Relaxed surfaces of Bi8Cu7S15 (Pm)

Miller indices refer to the conventional cell with roughly a = 6.2 Å, b = 7.8 Å, c = 14.3 Å, beta = 90.3°. A slab's termination, or an adsorbate's site, needn't be the most stable one. Unless it was free, the lattice is the bulk crystal's, which may come from another functional.

A (001) slab with H added as an adsorbate (Bi8Cu7HS15), relaxed in r2SCAN with the first 22 atoms held:
31
Lattice="6.2072 0 0 0 7.8242 0 0 0 26.9407" pbc="T T F"
S 1.172 2.02 5.867
S 1.172 5.805 5.867
Cu 5.255 1.975 6.508
Cu 5.255 5.849 6.508
S 4.301 0 6.916
S 4.28 3.912 7.085
Bi 1.783 0 7.473
Bi 1.736 3.912 7.647
Bi 4.99 1.991 9.554
Bi 4.99 5.833 9.554
S 2.495 1.996 10.024
S 2.495 5.828 10.024
Cu 1.653 0 10.507
S 5.73 0 11.216
S 5.618 3.912 11.217
Cu 4.556 3.912 13.205
S 2.298 3.912 13.321
Cu 5.643 0 13.44
S 5.305 2.002 14.405
S 5.305 5.822 14.405
Bi 1.615 1.88 14.842
Bi 1.615 5.945 14.842
Bi 4.428 0 16.739
Bi 4.236 3.912 16.805
S 0.667 0 17.433
Cu 1.646 1.977 17.708
Cu 1.646 5.848 17.708
S 0.522 3.912 17.982
S 3.749 1.936 18.453
S 3.749 5.888 18.453
H 6.169 3.912 19.211

A (001) slab with H added as an adsorbate (Bi8Cu7HS15), relaxed in r2SCAN with the first 22 atoms held:
31
Lattice="6.2072 0 0 0 7.8242 0 0 0 26.9407" pbc="T T F"
S 3.81 1.913 5.979
S 3.81 5.911 5.979
S 0.688 3.912 6.558
Cu 1.707 1.99 6.777
Cu 1.707 5.834 6.777
S 0.762 0 7.118
Bi 4.541 3.912 7.531
Bi 4.449 0 7.672
Bi 1.615 1.88 9.599
Bi 1.615 5.945 9.599
S 5.305 2.002 10.036
S 5.305 5.822 10.036
Cu 5.643 0 11.001
S 2.298 3.912 11.12
Cu 4.556 3.912 11.236
S 5.73 0 13.225
S 5.618 3.912 13.223
Cu 1.653 0 13.934
S 2.495 1.996 14.417
S 2.495 5.828 14.417
Bi 4.99 1.991 14.887
Bi 4.99 5.833 14.887
Bi 1.691 4.106 16.305
Bi 1.643 0.138 17.03
S 4.139 3.987 17.26
S 4.095 0.083 17.7
Cu 5.089 5.937 17.841
Cu 5.038 2.092 17.947
S 1.04 5.799 18.33
S 0.799 1.845 19.002
H 0.462 0.761 19.733

A (001) slab with S added as an adsorbate (Bi8Cu7S16), relaxed in r2SCAN with the first 22 atoms held:
31
Lattice="6.2072 0 0 0 7.8242 0 0 0 26.9407" pbc="T T F"
S 1.172 2.02 5.867
S 1.172 5.805 5.867
Cu 5.255 1.975 6.508
Cu 5.255 5.849 6.508
S 4.301 0 6.916
S 4.28 3.912 7.085
Bi 1.783 0 7.473
Bi 1.736 3.912 7.647
Bi 4.99 1.991 9.554
Bi 4.99 5.833 9.554
S 2.495 1.996 10.024
S 2.495 5.828 10.024
Cu 1.653 0 10.507
S 5.73 0 11.216
S 5.618 3.912 11.217
Cu 4.556 3.912 13.205
S 2.298 3.912 13.321
Cu 5.643 0 13.44
S 5.305 2.002 14.405
S 5.305 5.822 14.405
Bi 1.615 1.88 14.842
Bi 1.615 5.945 14.842
Bi 4.494 0 16.812
Bi 4.295 3.912 16.813
S 0.759 0 17.471
Cu 1.751 1.991 17.636
Cu 1.751 5.833 17.636
S 0.655 3.912 17.801
S 3.841 1.953 18.476
S 3.841 5.871 18.476
S 0.529 3.912 19.78

A (001) slab (Bi8Cu7S15), relaxed in r2SCAN with the first 22 atoms held:
30
Lattice="6.2072 0 0 0 7.8242 0 0 0 26.9407" pbc="T T F"
S 3.81 1.913 5.979
S 3.81 5.911 5.979
S 0.688 3.912 6.558
Cu 1.707 1.99 6.777
Cu 1.707 5.834 6.777
S 0.762 0 7.118
Bi 4.541 3.912 7.531
Bi 4.449 0 7.672
Bi 1.615 1.88 9.599
Bi 1.615 5.945 9.599
S 5.305 2.002 10.036
S 5.305 5.822 10.036
Cu 5.643 0 11.001
S 2.298 3.912 11.12
Cu 4.556 3.912 11.236
S 5.73 0 13.225
S 5.618 3.912 13.223
Cu 1.653 0 13.934
S 2.495 1.996 14.417
S 2.495 5.828 14.417
Bi 4.99 1.991 14.887
Bi 4.99 5.833 14.887
Bi 1.723 3.911 16.783
Bi 1.769 0 16.963
S 4.265 3.912 17.352
S 4.286 0.001 17.521
Cu 5.239 1.977 17.932
Cu 5.239 5.849 17.93
S 1.157 2.021 18.566
S 1.159 5.803 18.566

A (001) slab (Bi8Cu7S15), relaxed in HSE06+D4 with the first 22 atoms held:
30
Lattice="6.2072 0 0 0 7.8242 0 0 0 26.9407" pbc="T T F"
S 1.172 2.02 5.867
S 1.172 5.805 5.867
Cu 5.255 1.975 6.508
Cu 5.255 5.849 6.508
S 4.301 0 6.916
S 4.28 3.912 7.085
Bi 1.783 0 7.473
Bi 1.736 3.912 7.647
Bi 4.99 1.991 9.554
Bi 4.99 5.833 9.554
S 2.495 1.996 10.024
S 2.495 5.828 10.024
Cu 1.653 0 10.507
S 5.73 0 11.216
S 5.618 3.912 11.217
Cu 4.556 3.912 13.205
S 2.298 3.912 13.321
Cu 5.643 0 13.44
S 5.305 2.002 14.405
S 5.305 5.822 14.405
Bi 1.615 1.88 14.842
Bi 1.615 5.945 14.842
Bi 4.503 0 16.717
Bi 4.515 3.912 16.71
S 0.781 0 17.293
S 0.809 3.912 17.267
Cu 1.782 1.96 17.742
Cu 1.782 5.864 17.742
S 3.944 1.953 18.375
S 3.944 5.871 18.375

A (001) slab with H added as an adsorbate (Bi8Cu7HS15), relaxed in HSE06+D4 with the first 22 atoms held:
31
Lattice="6.2072 0 0 0 7.8242 0 0 0 26.9407" pbc="T T F"
S 1.172 2.02 5.867
S 1.172 5.805 5.867
Cu 5.255 1.975 6.508
Cu 5.255 5.849 6.508
S 4.301 0 6.916
S 4.28 3.912 7.085
Bi 1.783 0 7.473
Bi 1.736 3.912 7.647
Bi 4.99 1.991 9.554
Bi 4.99 5.833 9.554
S 2.495 1.996 10.024
S 2.495 5.828 10.024
Cu 1.653 0 10.507
S 5.73 0 11.216
S 5.618 3.912 11.217
Cu 4.556 3.912 13.205
S 2.298 3.912 13.321
Cu 5.643 0 13.44
S 5.305 2.002 14.405
S 5.305 5.822 14.405
Bi 1.615 1.88 14.842
Bi 1.615 5.945 14.842
Bi 4.405 0 16.603
Bi 4.27 3.912 16.665
S 0.649 0 17.226
Cu 1.607 1.966 17.714
Cu 1.607 5.858 17.714
S 0.462 3.912 17.906
S 3.772 1.942 18.311
S 3.772 5.882 18.311
H 6.049 3.912 19.103

A (001) slab (Bi8Cu7S15), relaxed in HSE06+D4 with the first 22 atoms held:
30
Lattice="6.2072 0 0 0 7.8242 0 0 0 26.9407" pbc="T T F"
S 3.81 1.913 5.979
S 3.81 5.911 5.979
S 0.688 3.912 6.558
Cu 1.707 1.99 6.777
Cu 1.707 5.834 6.777
S 0.762 0 7.118
Bi 4.541 3.912 7.531
Bi 4.449 0 7.672
Bi 1.615 1.88 9.599
Bi 1.615 5.945 9.599
S 5.305 2.002 10.036
S 5.305 5.822 10.036
Cu 5.643 0 11.001
S 2.298 3.912 11.12
Cu 4.556 3.912 11.236
S 5.73 0 13.225
S 5.618 3.912 13.223
Cu 1.653 0 13.934
S 2.495 1.996 14.417
S 2.495 5.828 14.417
Bi 4.99 1.991 14.887
Bi 4.99 5.833 14.887
Bi 1.719 3.912 16.677
Bi 1.763 0 16.9
S 4.245 3.912 17.206
S 4.274 0 17.368
Cu 5.23 1.975 17.895
Cu 5.23 5.849 17.895
S 1.193 2.029 18.459
S 1.193 5.796 18.459
